Relaxed structures from a DFT study of the reaction AsH2C(CH3)3(g) → AsHC(CH3)3* + H* (dissociative adsorption) at two neighbouring rebonded atoms at a step's foot (bare Si and bare Si) on otherwise H-covered Si(001)-2×1 with rebonded SB steps

They can include metastable forms and reference structures, such as a clean host or a free molecule. Learned potentials proposed many of the starting structures, and made any amorphous part.

A slab (H90Si204), relaxed in r2SCAN+rVV10 with the first 128 atoms held:
294
Lattice="15.3748 0 0 0 30.7495 0 0 0 27.5" pbc="T T F"
H 1.922 0.789 6
H 5.766 0.789 6
H 9.609 0.789 6
H 13.453 0.789 6
H 1.922 3.055 6
H 5.766 3.055 6
H 9.609 3.055 6
H 13.453 3.055 6
H 1.922 4.633 6
H 5.766 4.633 6
H 9.609 4.633 6
H 13.453 4.633 6
H 1.922 6.899 6
H 5.766 6.899 6
H 9.609 6.899 6
H 13.453 6.899 6
H 1.922 8.476 6
H 5.766 8.476 6
H 9.609 8.476 6
H 13.453 8.476 6
H 1.922 10.742 6
H 5.766 10.742 6
H 9.609 10.742 6
H 13.453 10.742 6
H 1.922 12.32 6
H 5.766 12.32 6
H 9.609 12.32 6
H 13.453 12.32 6
H 1.922 14.586 6
H 5.766 14.586 6
H 9.609 14.586 6
H 13.453 14.586 6
H 1.922 16.164 6
H 5.766 16.164 6
H 9.609 16.164 6
H 13.453 16.164 6
H 1.922 18.43 6
H 5.766 18.43 6
H 9.609 18.43 6
H 13.453 18.43 6
H 1.922 20.007 6
H 5.766 20.007 6
H 9.609 20.007 6
H 13.453 20.007 6
H 1.922 22.273 6
H 5.766 22.273 6
H 9.609 22.273 6
H 13.453 22.273 6
H 1.922 23.851 6
H 5.766 23.851 6
H 9.609 23.851 6
H 13.453 23.851 6
H 1.922 26.117 6
H 5.766 26.117 6
H 9.609 26.117 6
H 13.453 26.117 6
H 1.922 27.695 6
H 5.766 27.695 6
H 9.609 27.695 6
H 13.453 27.695 6
H 1.922 29.961 6
H 5.766 29.961 6
H 9.609 29.961 6
H 13.453 29.961 6
Si 1.922 1.922 6.968
Si 5.766 1.922 6.968
Si 9.609 1.922 6.968
Si 13.453 1.922 6.968
Si 1.922 5.766 6.968
Si 5.766 5.766 6.968
Si 9.609 5.766 6.968
Si 13.453 5.766 6.968
Si 1.922 9.609 6.968
Si 5.766 9.609 6.968
Si 9.609 9.609 6.968
Si 13.453 9.609 6.968
Si 1.922 13.453 6.968
Si 5.766 13.453 6.968
Si 9.609 13.453 6.968
Si 13.453 13.453 6.968
Si 1.922 17.297 6.968
Si 5.766 17.297 6.968
Si 9.609 17.297 6.968
Si 13.453 17.297 6.968
Si 1.922 21.14 6.968
Si 5.766 21.14 6.968
Si 9.609 21.14 6.968
Si 13.453 21.14 6.968
Si 1.922 24.984 6.968
Si 5.766 24.984 6.968
Si 9.609 24.984 6.968
Si 13.453 24.984 6.968
Si 1.922 28.828 6.968
Si 5.766 28.828 6.968
Si 9.609 28.828 6.968
Si 13.453 28.828 6.968
Si 0 1.922 8.327
Si 3.844 1.922 8.327
Si 7.687 1.922 8.327
Si 11.531 1.922 8.327
Si 0 5.766 8.327
Si 3.844 5.766 8.327
Si 7.687 5.766 8.327
Si 11.531 5.766 8.327
Si 0 9.609 8.327
Si 3.844 9.609 8.327
Si 7.687 9.609 8.327
Si 11.531 9.609 8.327
Si 0 13.453 8.327
Si 3.844 13.453 8.327
Si 7.687 13.453 8.327
Si 11.531 13.453 8.327
Si 0 17.297 8.327
Si 3.844 17.297 8.327
Si 7.687 17.297 8.327
Si 11.531 17.297 8.327
Si 0 21.14 8.327
Si 3.844 21.14 8.327
Si 7.687 21.14 8.327
Si 11.531 21.14 8.327
Si 0 24.984 8.327
Si 3.844 24.984 8.327
Si 7.687 24.984 8.327
Si 11.531 24.984 8.327
Si 0 28.828 8.327
Si 3.844 28.828 8.327
Si 7.687 28.828 8.327
Si 11.531 28.828 8.327
Si 0 3.844 9.629
Si 3.843 3.844 9.63
Si 7.689 3.843 9.63
Si 11.533 3.843 9.629
Si 3.848 11.526 9.61
Si 7.682 11.526 9.62
Si 11.54 11.518 9.635
Si 15.344 11.529 9.611
Si 3.863 26.911 9.616
Si 7.668 26.911 9.616
Si 11.551 26.911 9.615
Si 15.355 26.911 9.615
Si 3.864 15.382 9.666
Si 7.664 15.381 9.667
Si 11.561 15.383 9.668
Si 15.346 15.381 9.667
Si 3.877 19.219 9.711
Si 7.655 19.219 9.711
Si 11.566 19.219 9.71
Si 15.342 19.219 9.71
Si 3.869 23.057 9.669
Si 7.663 23.057 9.669
Si 11.556 23.057 9.668
Si 15.35 23.057 9.668
Si 3.839 7.714 9.787
Si 7.697 7.718 9.792
Si 11.545 7.715 9.793
Si 15.369 7.718 9.796
Si 3.846 30.719 9.795
Si 7.686 30.719 9.795
Si 11.533 30.719 9.794
Si 15.373 30.719 9.794
Si 1.921 3.844 10.944
Si 5.766 3.841 10.943
Si 9.612 3.841 10.942
Si 13.454 3.847 10.946
Si 1.911 11.497 10.867
Si 9.593 11.495 10.931
Si 5.768 11.598 10.936
Si 9.613 15.392 10.948
Si 1.922 26.94 10.869
Si 9.609 26.941 10.869
Si 13.449 11.572 10.961
Si 1.918 15.382 10.952
Si 1.921 19.219 11.006
Si 9.611 19.222 11.005
Si 1.922 23.056 10.953
Si 9.61 23.058 10.952
Si 5.766 26.858 10.958
Si 13.453 26.858 10.958
Si 5.763 15.443 11.063
Si 13.453 15.421 11.078
Si 5.766 23.01 11.073
Si 13.453 23.009 11.072
Si 1.922 7.758 11.233
Si 5.767 7.756 11.219
Si 9.622 7.75 11.232
Si 5.766 19.222 11.174
Si 13.454 19.218 11.174
Si 1.922 30.68 11.234
Si 5.766 30.659 11.245
Si 9.61 30.679 11.234
Si 13.453 30.66 11.245
Si 13.457 7.797 11.254
Si 1.911 13.394 12.158
Si 9.648 13.422 12.174
Si 1.922 25.043 12.161
Si 9.61 25.044 12.161
Si 5.752 13.487 12.324
Si 13.438 13.462 12.341
Si 1.92 17.269 12.303
Si 9.615 17.275 12.305
Si 1.922 21.168 12.304
Si 9.61 21.171 12.303
Si 5.766 24.967 12.338
Si 13.453 24.967 12.337
Si 1.922 2.01 12.428
Si 5.766 2.003 12.427
Si 9.612 2.009 12.429
Si 13.454 2.005 12.425
Si 1.921 5.678 12.427
Si 5.766 5.679 12.427
Si 9.616 5.673 12.427
Si 13.454 5.693 12.422
Si 1.922 9.849 12.524
Si 5.748 9.852 12.517
Si 1.922 28.588 12.525
Si 9.609 28.589 12.525
Si 9.764 9.79 12.605
Si 13.406 9.893 12.569
Si 5.765 17.277 12.558
Si 13.453 17.271 12.554
Si 5.766 21.167 12.556
Si 13.453 21.165 12.555
Si 5.766 28.558 12.56
Si 13.453 28.558 12.559
Si 7.769 10.726 13.363
Si 7.753 13.203 13.53
Si -0.001 2.641 13.641
Si 3.846 2.638 13.641
Si 7.688 2.64 13.64
Si 11.535 2.64 13.642
Si 3.844 5.049 13.641
Si 7.69 5.052 13.639
Si 11.539 5.051 13.643
Si 15.371 5.052 13.64
Si 0.053 13.123 13.565
Si 3.776 13.143 13.56
Si 11.476 13.099 13.599
Si 0.062 25.303 13.567
Si 3.781 25.303 13.567
Si 7.75 25.304 13.567
Si 11.469 25.305 13.567
Si 0.008 10.619 13.727
Si 3.827 10.649 13.726
Si 0.024 27.802 13.736
Si 3.82 27.802 13.736
Si 7.711 27.803 13.736
Si 11.508 27.803 13.736
Si 0.114 17.179 13.803
Si 3.726 17.182 13.803
Si 7.807 17.189 13.802
Si 11.419 17.183 13.807
Si 0.115 21.256 13.803
Si 3.728 21.257 13.804
Si 7.804 21.259 13.803
Si 11.417 21.259 13.803
Si 11.565 10.545 14.002
Si 0.705 15.06 14.895
Si 3.127 15.071 14.9
Si 8.424 15.092 14.915
Si 10.846 15.062 14.895
Si 0.711 23.369 14.9
Si 3.132 23.37 14.901
Si 8.4 23.372 14.901
Si 10.821 23.372 14.9
H 0 2.114 15.039
H 3.845 2.113 15.039
H 7.688 2.117 15.039
H 11.533 2.111 15.039
H 0.001 5.577 15.038
H 3.847 5.577 15.038
H 7.688 5.579 15.036
H 11.532 5.579 15.039
Si 0.713 19.217 14.979
Si 3.128 19.22 14.981
Si 8.406 19.225 14.982
Si 10.821 19.222 14.979
H 0.041 10.14 15.141
H 3.846 10.147 15.131
H 0.04 28.293 15.146
H 3.804 28.293 15.146
H 7.727 28.294 15.146
H 11.492 28.294 15.146
H 0.227 15.066 16.31
H 3.616 15.064 16.312
H 7.915 15.07 16.319
H 11.312 15.086 16.315
H 0.227 23.369 16.313
H 3.616 23.369 16.314
H 7.915 23.37 16.314
H 11.305 23.371 16.313
H 0.221 19.218 16.39
H 3.622 19.218 16.39
H 7.91 19.222 16.391
H 11.313 19.224 16.39

A slab (H90Si204), relaxed in r2SCAN+rVV10 with the first 128 atoms held:
294
Lattice="15.3748 0 0 0 30.7495 0 0 0 27.5" pbc="T T F"
H 1.922 0.789 6
H 5.766 0.789 6
H 9.609 0.789 6
H 13.453 0.789 6
H 1.922 3.055 6
H 5.766 3.055 6
H 9.609 3.055 6
H 13.453 3.055 6
H 1.922 4.633 6
H 5.766 4.633 6
H 9.609 4.633 6
H 13.453 4.633 6
H 1.922 6.899 6
H 5.766 6.899 6
H 9.609 6.899 6
H 13.453 6.899 6
H 1.922 8.476 6
H 5.766 8.476 6
H 9.609 8.476 6
H 13.453 8.476 6
H 1.922 10.742 6
H 5.766 10.742 6
H 9.609 10.742 6
H 13.453 10.742 6
H 1.922 12.32 6
H 5.766 12.32 6
H 9.609 12.32 6
H 13.453 12.32 6
H 1.922 14.586 6
H 5.766 14.586 6
H 9.609 14.586 6
H 13.453 14.586 6
H 1.922 16.164 6
H 5.766 16.164 6
H 9.609 16.164 6
H 13.453 16.164 6
H 1.922 18.43 6
H 5.766 18.43 6
H 9.609 18.43 6
H 13.453 18.43 6
H 1.922 20.007 6
H 5.766 20.007 6
H 9.609 20.007 6
H 13.453 20.007 6
H 1.922 22.273 6
H 5.766 22.273 6
H 9.609 22.273 6
H 13.453 22.273 6
H 1.922 23.851 6
H 5.766 23.851 6
H 9.609 23.851 6
H 13.453 23.851 6
H 1.922 26.117 6
H 5.766 26.117 6
H 9.609 26.117 6
H 13.453 26.117 6
H 1.922 27.695 6
H 5.766 27.695 6
H 9.609 27.695 6
H 13.453 27.695 6
H 1.922 29.961 6
H 5.766 29.961 6
H 9.609 29.961 6
H 13.453 29.961 6
Si 1.922 1.922 6.968
Si 5.766 1.922 6.968
Si 9.609 1.922 6.968
Si 13.453 1.922 6.968
Si 1.922 5.766 6.968
Si 5.766 5.766 6.968
Si 9.609 5.766 6.968
Si 13.453 5.766 6.968
Si 1.922 9.609 6.968
Si 5.766 9.609 6.968
Si 9.609 9.609 6.968
Si 13.453 9.609 6.968
Si 1.922 13.453 6.968
Si 5.766 13.453 6.968
Si 9.609 13.453 6.968
Si 13.453 13.453 6.968
Si 1.922 17.297 6.968
Si 5.766 17.297 6.968
Si 9.609 17.297 6.968
Si 13.453 17.297 6.968
Si 1.922 21.14 6.968
Si 5.766 21.14 6.968
Si 9.609 21.14 6.968
Si 13.453 21.14 6.968
Si 1.922 24.984 6.968
Si 5.766 24.984 6.968
Si 9.609 24.984 6.968
Si 13.453 24.984 6.968
Si 1.922 28.828 6.968
Si 5.766 28.828 6.968
Si 9.609 28.828 6.968
Si 13.453 28.828 6.968
Si 0 1.922 8.327
Si 3.844 1.922 8.327
Si 7.687 1.922 8.327
Si 11.531 1.922 8.327
Si 0 5.766 8.327
Si 3.844 5.766 8.327
Si 7.687 5.766 8.327
Si 11.531 5.766 8.327
Si 0 9.609 8.327
Si 3.844 9.609 8.327
Si 7.687 9.609 8.327
Si 11.531 9.609 8.327
Si 0 13.453 8.327
Si 3.844 13.453 8.327
Si 7.687 13.453 8.327
Si 11.531 13.453 8.327
Si 0 17.297 8.327
Si 3.844 17.297 8.327
Si 7.687 17.297 8.327
Si 11.531 17.297 8.327
Si 0 21.14 8.327
Si 3.844 21.14 8.327
Si 7.687 21.14 8.327
Si 11.531 21.14 8.327
Si 0 24.984 8.327
Si 3.844 24.984 8.327
Si 7.687 24.984 8.327
Si 11.531 24.984 8.327
Si 0 28.828 8.327
Si 3.844 28.828 8.327
Si 7.687 28.828 8.327
Si 11.531 28.828 8.327
Si 0 3.844 9.63
Si 3.843 3.844 9.63
Si 7.687 3.843 9.63
Si 11.531 3.843 9.63
Si 3.862 11.527 9.614
Si 7.671 11.525 9.621
Si 11.548 11.524 9.621
Si 15.356 11.527 9.614
Si 3.863 26.911 9.616
Si 7.668 26.911 9.616
Si 11.551 26.911 9.616
Si 15.355 26.911 9.616
Si 3.868 15.381 9.668
Si 7.661 15.381 9.668
Si 11.557 15.381 9.668
Si 15.351 15.381 9.668
Si 3.876 19.218 9.711
Si 7.654 19.219 9.71
Si 11.564 19.219 9.71
Si 15.342 19.218 9.711
Si 3.868 23.057 9.669
Si 7.662 23.057 9.669
Si 11.556 23.057 9.669
Si 15.35 23.057 9.669
Si -0.001 7.717 9.793
Si 3.844 7.717 9.793
Si 7.685 7.717 9.794
Si 11.534 7.717 9.794
Si 3.846 30.719 9.794
Si 7.685 30.719 9.794
Si 11.533 30.719 9.794
Si 15.373 30.719 9.794
Si 1.922 3.843 10.944
Si 5.765 3.843 10.944
Si 9.609 3.841 10.944
Si 13.453 3.843 10.944
Si 1.922 11.497 10.867
Si 9.61 11.491 10.887
Si 1.922 26.94 10.869
Si 9.609 26.94 10.869
Si 5.767 11.58 10.957
Si 13.452 11.579 10.958
Si 1.922 15.381 10.953
Si 9.609 15.386 10.95
Si 1.922 19.218 11.006
Si 9.609 19.22 11.005
Si 1.922 23.056 10.953
Si 9.609 23.057 10.952
Si 5.766 26.857 10.958
Si 13.453 26.857 10.958
Si 5.764 15.43 11.072
Si 13.455 15.43 11.072
Si 5.765 23.009 11.073
Si 13.453 23.009 11.073
Si 1.922 7.757 11.234
Si 5.765 7.774 11.242
Si 9.609 7.752 11.233
Si 13.454 7.774 11.242
Si 5.765 19.219 11.174
Si 13.453 19.219 11.174
Si 1.922 30.679 11.234
Si 5.765 30.659 11.245
Si 9.609 30.679 11.234
Si 13.453 30.659 11.245
Si 1.922 13.393 12.16
Si 9.609 13.401 12.16
Si 1.922 25.043 12.161
Si 9.609 25.044 12.161
Si 5.759 13.472 12.336
Si 13.46 13.472 12.336
Si 1.922 17.269 12.304
Si 9.609 17.271 12.304
Si 1.922 21.168 12.304
Si 9.609 21.169 12.304
Si 5.766 24.967 12.338
Si 13.453 24.967 12.338
Si 1.922 2.009 12.428
Si 5.765 2.003 12.426
Si 9.609 2.009 12.429
Si 13.453 2.003 12.426
Si 1.922 5.677 12.428
Si 5.765 5.683 12.426
Si 9.609 5.674 12.428
Si 13.453 5.683 12.426
Si 1.922 9.849 12.522
Si 9.61 9.825 12.544
Si 1.922 28.588 12.525
Si 9.609 28.588 12.525
Si 5.76 9.871 12.554
Si 13.458 9.871 12.554
Si 5.765 17.273 12.556
Si 13.454 17.273 12.556
Si 5.765 21.165 12.556
Si 13.453 21.165 12.556
Si 5.765 28.557 12.559
Si 13.453 28.557 12.559
Si -0.001 2.638 13.641
Si 3.845 2.638 13.641
Si 7.686 2.637 13.641
Si 11.533 2.637 13.641
Si -0.001 5.049 13.642
Si 3.845 5.049 13.642
Si 7.686 5.048 13.642
Si 11.533 5.048 13.642
Si 0.065 13.132 13.568
Si 3.779 13.132 13.568
Si 7.747 13.152 13.559
Si 11.472 13.151 13.559
Si 0.062 25.303 13.567
Si 3.781 25.303 13.567
Si 7.75 25.304 13.567
Si 11.469 25.304 13.567
Si 0.025 10.632 13.735
Si 3.818 10.632 13.734
Si 7.703 10.652 13.695
Si 11.515 10.651 13.696
Si 0.024 27.802 13.736
Si 3.82 27.802 13.736
Si 7.711 27.802 13.736
Si 11.507 27.802 13.736
Si 0.116 17.181 13.804
Si 3.728 17.181 13.804
Si 7.803 17.185 13.803
Si 11.416 17.185 13.803
Si 0.116 21.256 13.804
Si 3.728 21.256 13.804
Si 7.803 21.258 13.803
Si 11.416 21.258 13.803
Si 0.712 15.067 14.901
Si 3.132 15.067 14.901
Si 8.399 15.075 14.903
Si 10.82 15.074 14.903
Si 0.712 23.37 14.9
Si 3.132 23.37 14.9
Si 8.399 23.371 14.9
Si 10.82 23.371 14.9
H -0.001 2.111 15.039
H 3.844 2.112 15.039
H 7.686 2.111 15.039
H 11.532 2.111 15.039
H -0.001 5.575 15.039
H 3.845 5.575 15.039
H 7.687 5.574 15.039
H 11.532 5.574 15.039
Si 0.715 19.219 14.981
Si 3.129 19.219 14.981
Si 8.402 19.222 14.98
Si 10.817 19.222 14.98
H 0.041 10.141 15.144
H 3.803 10.141 15.144
H 0.04 28.293 15.146
H 3.804 28.293 15.146
H 7.727 28.294 15.146
H 11.491 28.294 15.146
H 0.227 15.067 16.314
H 3.616 15.067 16.314
H 7.912 15.072 16.315
H 11.307 15.072 16.315
H 0.227 23.369 16.314
H 3.616 23.369 16.314
H 7.914 23.37 16.314
H 11.304 23.37 16.314
H 0.221 19.219 16.39
H 3.622 19.219 16.39
H 7.908 19.221 16.39
H 11.31 19.221 16.39

A slab (AsC4H101Si204), relaxed in r2SCAN+rVV10 with the first 128 atoms held:
310
Lattice="15.3748 0 0 0 30.7495 0 0 0 27.5" pbc="T T F"
H 1.922 0.789 6
H 5.766 0.789 6
H 9.609 0.789 6
H 13.453 0.789 6
H 1.922 3.055 6
H 5.766 3.055 6
H 9.609 3.055 6
H 13.453 3.055 6
H 1.922 4.633 6
H 5.766 4.633 6
H 9.609 4.633 6
H 13.453 4.633 6
H 1.922 6.899 6
H 5.766 6.899 6
H 9.609 6.899 6
H 13.453 6.899 6
H 1.922 8.476 6
H 5.766 8.476 6
H 9.609 8.476 6
H 13.453 8.476 6
H 1.922 10.742 6
H 5.766 10.742 6
H 9.609 10.742 6
H 13.453 10.742 6
H 1.922 12.32 6
H 5.766 12.32 6
H 9.609 12.32 6
H 13.453 12.32 6
H 1.922 14.586 6
H 5.766 14.586 6
H 9.609 14.586 6
H 13.453 14.586 6
H 1.922 16.164 6
H 5.766 16.164 6
H 9.609 16.164 6
H 13.453 16.164 6
H 1.922 18.43 6
H 5.766 18.43 6
H 9.609 18.43 6
H 13.453 18.43 6
H 1.922 20.007 6
H 5.766 20.007 6
H 9.609 20.007 6
H 13.453 20.007 6
H 1.922 22.273 6
H 5.766 22.273 6
H 9.609 22.273 6
H 13.453 22.273 6
H 1.922 23.851 6
H 5.766 23.851 6
H 9.609 23.851 6
H 13.453 23.851 6
H 1.922 26.117 6
H 5.766 26.117 6
H 9.609 26.117 6
H 13.453 26.117 6
H 1.922 27.695 6
H 5.766 27.695 6
H 9.609 27.695 6
H 13.453 27.695 6
H 1.922 29.961 6
H 5.766 29.961 6
H 9.609 29.961 6
H 13.453 29.961 6
Si 1.922 1.922 6.968
Si 5.766 1.922 6.968
Si 9.609 1.922 6.968
Si 13.453 1.922 6.968
Si 1.922 5.766 6.968
Si 5.766 5.766 6.968
Si 9.609 5.766 6.968
Si 13.453 5.766 6.968
Si 1.922 9.609 6.968
Si 5.766 9.609 6.968
Si 9.609 9.609 6.968
Si 13.453 9.609 6.968
Si 1.922 13.453 6.968
Si 5.766 13.453 6.968
Si 9.609 13.453 6.968
Si 13.453 13.453 6.968
Si 1.922 17.297 6.968
Si 5.766 17.297 6.968
Si 9.609 17.297 6.968
Si 13.453 17.297 6.968
Si 1.922 21.14 6.968
Si 5.766 21.14 6.968
Si 9.609 21.14 6.968
Si 13.453 21.14 6.968
Si 1.922 24.984 6.968
Si 5.766 24.984 6.968
Si 9.609 24.984 6.968
Si 13.453 24.984 6.968
Si 1.922 28.828 6.968
Si 5.766 28.828 6.968
Si 9.609 28.828 6.968
Si 13.453 28.828 6.968
Si 0 1.922 8.327
Si 3.844 1.922 8.327
Si 7.687 1.922 8.327
Si 11.531 1.922 8.327
Si 0 5.766 8.327
Si 3.844 5.766 8.327
Si 7.687 5.766 8.327
Si 11.531 5.766 8.327
Si 0 9.609 8.327
Si 3.844 9.609 8.327
Si 7.687 9.609 8.327
Si 11.531 9.609 8.327
Si 0 13.453 8.327
Si 3.844 13.453 8.327
Si 7.687 13.453 8.327
Si 11.531 13.453 8.327
Si 0 17.297 8.327
Si 3.844 17.297 8.327
Si 7.687 17.297 8.327
Si 11.531 17.297 8.327
Si 0 21.14 8.327
Si 3.844 21.14 8.327
Si 7.687 21.14 8.327
Si 11.531 21.14 8.327
Si 0 24.984 8.327
Si 3.844 24.984 8.327
Si 7.687 24.984 8.327
Si 11.531 24.984 8.327
Si 0 28.828 8.327
Si 3.844 28.828 8.327
Si 7.687 28.828 8.327
Si 11.531 28.828 8.327
Si 0.004 3.844 9.629
Si 3.845 3.844 9.63
Si 7.686 3.844 9.628
Si 11.53 3.844 9.63
Si 3.876 11.527 9.621
Si 7.655 11.528 9.614
Si 11.538 11.527 9.617
Si 15.363 11.524 9.616
Si 3.863 26.91 9.615
Si 7.668 26.91 9.615
Si 11.551 26.91 9.615
Si 15.355 26.91 9.616
Si 3.874 15.379 9.669
Si 7.656 15.381 9.666
Si 11.552 15.38 9.667
Si 15.357 15.381 9.666
Si 3.877 19.218 9.71
Si 7.654 19.218 9.71
Si 11.563 19.218 9.711
Si 15.343 19.218 9.711
Si 3.869 23.056 9.668
Si 7.662 23.056 9.668
Si 11.556 23.056 9.669
Si 15.35 23.056 9.669
Si 0.003 7.717 9.794
Si 3.857 7.72 9.801
Si 7.679 7.717 9.799
Si 11.521 7.72 9.797
Si 0.001 30.718 9.792
Si 3.846 30.719 9.794
Si 7.683 30.718 9.792
Si 11.533 30.718 9.793
Si 1.924 3.844 10.945
Si 5.766 3.848 10.947
Si 9.607 3.844 10.943
Si 13.455 3.837 10.94
Si 1.93 11.494 10.869
Si 9.594 11.492 10.867
Si 13.451 11.582 10.948
Si 9.603 15.382 10.946
Si 1.922 26.939 10.869
Si 9.609 26.938 10.868
Si 5.771 11.56 10.98
Si 1.926 15.377 10.953
Si 1.923 19.217 11.006
Si 9.608 19.218 11.005
Si 1.922 23.055 10.953
Si 9.609 23.055 10.953
Si 5.765 26.856 10.958
Si 13.453 26.855 10.957
Si 5.767 15.412 11.081
Si 13.457 15.437 11.061
Si 5.766 23.008 11.072
Si 13.453 23.008 11.073
Si 1.926 7.76 11.234
Si 9.602 7.777 11.243
Si 13.449 7.764 11.234
Si 5.765 19.215 11.173
Si 13.453 19.219 11.173
Si 1.923 30.678 11.234
Si 5.765 30.659 11.245
Si 9.606 30.673 11.229
Si 13.456 30.651 11.239
Si 5.771 7.81 11.266
Si 9.562 13.396 12.149
Si 1.936 13.39 12.163
Si 1.922 25.042 12.161
Si 9.609 25.042 12.161
Si 13.473 13.478 12.321
Si 1.925 17.267 12.303
Si 9.603 17.268 12.3
Si 1.922 21.166 12.303
Si 9.608 21.167 12.303
Si 5.766 24.965 12.337
Si 13.453 24.965 12.338
Si 1.925 2.009 12.428
Si 5.766 2.004 12.425
Si 9.602 2.002 12.418
Si 13.46 1.993 12.417
Si 1.926 5.68 12.429
Si 5.768 5.696 12.421
Si 9.605 5.683 12.426
Si 13.456 5.675 12.426
Si 5.79 13.456 12.351
Si 1.941 9.849 12.53
Si 9.446 9.866 12.541
Si 1.922 28.587 12.525
Si 9.609 28.586 12.524
Si 5.86 9.897 12.612
Si 13.479 9.865 12.551
Si 5.768 17.267 12.551
Si 13.454 17.272 12.555
Si 5.766 21.162 12.554
Si 13.453 21.164 12.556
Si 5.765 28.557 12.559
Si 13.454 28.555 12.559
Si 11.456 10.698 13.52
Si 11.461 13.198 13.502
Si -0.001 2.633 13.64
Si 3.847 2.64 13.641
Si 7.686 2.637 13.64
Si 11.532 2.609 13.621
Si 0.002 5.044 13.64
Si 7.683 5.048 13.64
Si 11.531 5.011 13.618
Si 3.852 5.051 13.639
Si 0.071 13.141 13.565
Si 3.796 13.12 13.567
Si 7.753 13.055 13.604
Si 0.063 25.302 13.567
Si 3.782 25.302 13.567
Si 7.749 25.302 13.567
Si 11.468 25.302 13.567
Si 0.038 10.644 13.737
Si 3.856 10.615 13.734
Si 0.024 27.8 13.736
Si 3.82 27.801 13.736
Si 7.711 27.8 13.736
Si 11.507 27.801 13.735
Si 0.118 17.182 13.802
Si 3.732 17.177 13.802
Si 7.801 17.173 13.805
Si 11.413 17.186 13.797
Si 0.116 21.255 13.803
Si 3.729 21.254 13.803
Si 7.802 21.254 13.803
Si 11.415 21.256 13.803
Si 7.703 10.511 14.097
Si 8.374 15.042 14.876
Si 0.721 15.072 14.9
Si 3.142 15.059 14.895
Si 10.793 15.08 14.893
Si 0.712 23.368 14.9
Si 3.133 23.368 14.899
Si 8.398 23.368 14.899
Si 10.819 23.369 14.9
H 3.846 2.113 15.039
H 7.691 2.108 15.038
H 11.533 2.099 15.026
H 15.371 2.108 15.039
H 11.544 5.48 15.034
H 3.846 5.574 15.039
H 7.688 5.572 15.041
H 15.368 5.572 15.04
H 10.212 7.657 15.011
Si 0.717 19.218 14.98
Si 3.132 19.215 14.978
Si 8.398 19.214 14.976
Si 10.813 19.219 14.979
H 0.025 10.147 15.149
H 0.039 28.292 15.146
H 3.804 28.293 15.146
H 7.727 28.293 15.145
H 11.492 28.294 15.145
H 3.797 10.142 15.151
H 12.748 7.741 15.426
As 11.317 10.327 15.88
C 10.042 7.805 16.081
H 9.096 8.338 16.2
H 11.303 15.047 16.299
H 0.232 15.067 16.313
H 3.617 15.069 16.312
H 7.923 15.074 16.303
H 0.229 23.369 16.314
H 3.616 23.369 16.313
H 7.915 23.369 16.313
H 11.302 23.369 16.314
H 10.143 11.095 16.412
H 0.223 19.218 16.39
H 3.623 19.218 16.389
H 7.909 19.219 16.388
H 11.309 19.217 16.388
H 9.942 6.817 16.538
C 12.539 7.858 16.492
H 12.451 10.999 16.606
C 11.2 8.543 16.741
H 12.514 6.857 16.931
H 13.367 8.405 16.951
C 10.946 8.761 18.227
H 10.001 9.276 18.403
H 10.889 7.786 18.72
H 11.75 9.326 18.703
